Relaxed point defects in Ag2S3 (Fdd2)

Each is one defect in a periodic cell, named by the atoms that it adds and removes. Nearby atoms may have rearranged, and its site needn't be the most stable one. Unless it was free, the lattice is the bulk crystal's, which may come from another functional.

Bi in place of one S atom (Ag20BiS29, charge -1), relaxed in r2SCAN+rVV10:
50
Lattice="-6.0811 8.3721 0 -6.0811 -8.3721 0 -6.0811 0 10.9615" pbc="T T T"
S -9.12 -4.187 0.24
Ag -3.633 -0.742 0.92
Ag -8.517 0.733 0.912
S -4.409 -3.153 1.311
S -7.747 3.144 1.312
Bi -12.163 -0.006 1.589
Ag -6.783 -3.506 2.138
Ag -5.367 3.497 2.126
S -7.397 -1.021 2.255
S -4.756 1.013 2.255
S -9.12 4.18 2.499
Ag -9.751 -0.709 3.076
Ag -2.401 0.705 3.08
S -7.849 -5.249 3.533
S -10.387 -3.129 3.529
S -6.078 -0.001 3.508
Ag -11.547 3.458 4.267
Ag -6.689 4.905 4.257
S -13.511 -1.068 4.588
S -10.812 1.057 4.584
S -9.119 -4.188 4.822
Ag -3.715 -0.673 5.305
Ag -8.448 0.67 5.31
S -7.811 3.128 5.578
S -10.428 5.24 5.581
S -12.16 -0.006 5.779
Ag -11.54 -4.879 6.43
Ag -6.697 -3.497 6.437
S -7.369 -1.068 6.676
S -4.792 1.064 6.673
S -9.118 4.183 6.812
Ag -9.709 -0.702 7.541
Ag -14.614 0.696 7.535
S -10.429 -3.124 7.78
S -13.898 3.118 7.779
S -6.079 0 7.926
Ag -12.769 -3.477 8.618
Ag -11.563 3.47 8.626
S -13.467 -1.064 8.84
S -10.86 1.058 8.842
S -9.123 -4.191 8.995
Ag -15.868 -0.747 9.68
Ag -8.463 0.745 9.685
S -13.884 -5.214 9.955
S -10.439 5.208 9.953
S -12.163 -0.005 10.07
S -7.554 -1.245 10.782
S -16.765 1.241 10.792
Ag -11.593 -4.824 10.88
Ag -12.732 4.819 10.881

Bi in place of one S atom (Ag20BiS29, charge +1), loosely relaxed in r2SCAN+rVV10:
50
Lattice="-6.0811 8.3721 0 -6.0811 -8.3721 0 -6.0811 0 10.9615" pbc="T T T"
S -9.116 -4.188 0.248
Ag -3.601 -0.663 0.956
Ag -8.565 0.68 1.008
S -4.349 -3.096 1.264
S -7.812 3.106 1.274
Bi -12.157 -0.064 1.517
Ag -6.69 -3.46 2.056
Ag -5.473 3.448 2.062
S -7.359 -1.032 2.307
S -4.767 1.031 2.309
S -9.121 4.199 2.47
Ag -2.417 0.793 3.12
Ag -9.693 -0.825 3.168
S -7.756 -5.21 3.413
S -10.444 -3.198 3.42
S -6.059 -0.004 3.568
Ag -11.475 3.498 4.267
Ag -6.73 4.877 4.266
S -10.861 1.024 4.446
S -13.475 -1.042 4.486
S -9.108 -4.221 4.638
Ag -3.632 -0.688 5.393
Ag -8.537 0.707 5.387
S -7.844 3.125 5.596
S -10.41 5.262 5.615
S -12.169 0.016 5.71
Ag -11.593 -4.928 6.463
Ag -6.669 -3.447 6.461
S -7.401 -1.04 6.682
S -4.771 1.049 6.695
S -9.12 4.189 6.852
Ag -9.716 -0.711 7.621
S -10.434 -3.138 7.7
Ag -14.641 0.72 7.663
S -13.909 3.146 7.722
S -6.092 0.003 7.927
Ag -12.77 -3.394 8.593
Ag -11.572 3.417 8.607
S -9.137 -4.178 8.95
S -10.839 1.033 8.926
S -13.505 -1.015 8.957
Ag -8.404 0.822 9.72
Ag -15.934 -0.802 9.787
S -13.845 -5.163 9.959
S -10.472 5.171 9.971
S -12.158 0.01 10.178
Ag -11.507 -4.771 10.794
S -7.558 -1.247 10.771
Ag -12.818 4.779 10.809
S -16.798 1.242 10.863

Bi in place of one S atom (Ag20BiS29, atomic moments summing to 0.7 μB), relaxed in r2SCAN+rVV10:
50
Lattice="-6.0811 8.3721 0 -6.0811 -8.3721 0 -6.0811 0 10.9615" pbc="T T T"
S -9.121 -4.187 0.253
Ag -8.537 0.693 0.944
Ag -3.62 -0.705 0.95
S -4.375 -3.13 1.297
S -7.779 3.12 1.299
Bi -12.159 -0.006 1.535
Ag -6.729 -3.489 2.1
Ag -5.421 3.483 2.094
S -7.371 -1.034 2.264
S -4.785 1.028 2.263
S -9.119 4.18 2.495
Ag -2.462 0.748 3.148
Ag -9.692 -0.753 3.152
S -7.811 -5.227 3.472
S -10.426 -3.15 3.472
S -6.079 -0.001 3.526
Ag -11.518 3.477 4.267
Ag -6.721 4.887 4.26
S -13.49 -1.049 4.522
S -10.831 1.042 4.522
S -9.119 -4.188 4.718
Ag -3.676 -0.704 5.358
Ag -8.483 0.7 5.364
S -7.819 3.128 5.601
S -10.418 5.238 5.603
S -12.16 -0.004 5.744
Ag -11.555 -4.898 6.449
Ag -6.68 -3.479 6.453
S -7.378 -1.059 6.671
S -4.781 1.053 6.668
S -9.118 4.183 6.842
Ag -9.705 -0.716 7.573
Ag -14.617 0.71 7.57
S -10.427 -3.135 7.756
S -13.898 3.13 7.753
S -6.079 0 7.917
Ag -12.766 -3.452 8.619
Ag -11.564 3.443 8.624
S -13.477 -1.047 8.866
S -10.852 1.039 8.866
S -9.122 -4.19 8.981
Ag -15.889 -0.78 9.691
Ag -8.444 0.777 9.694
S -13.865 -5.196 9.973
S -10.458 5.189 9.97
S -12.164 -0.005 10.102
Ag -11.546 -4.799 10.846
S -7.561 -1.241 10.792
S -16.76 1.238 10.798
Ag -12.779 4.795 10.848
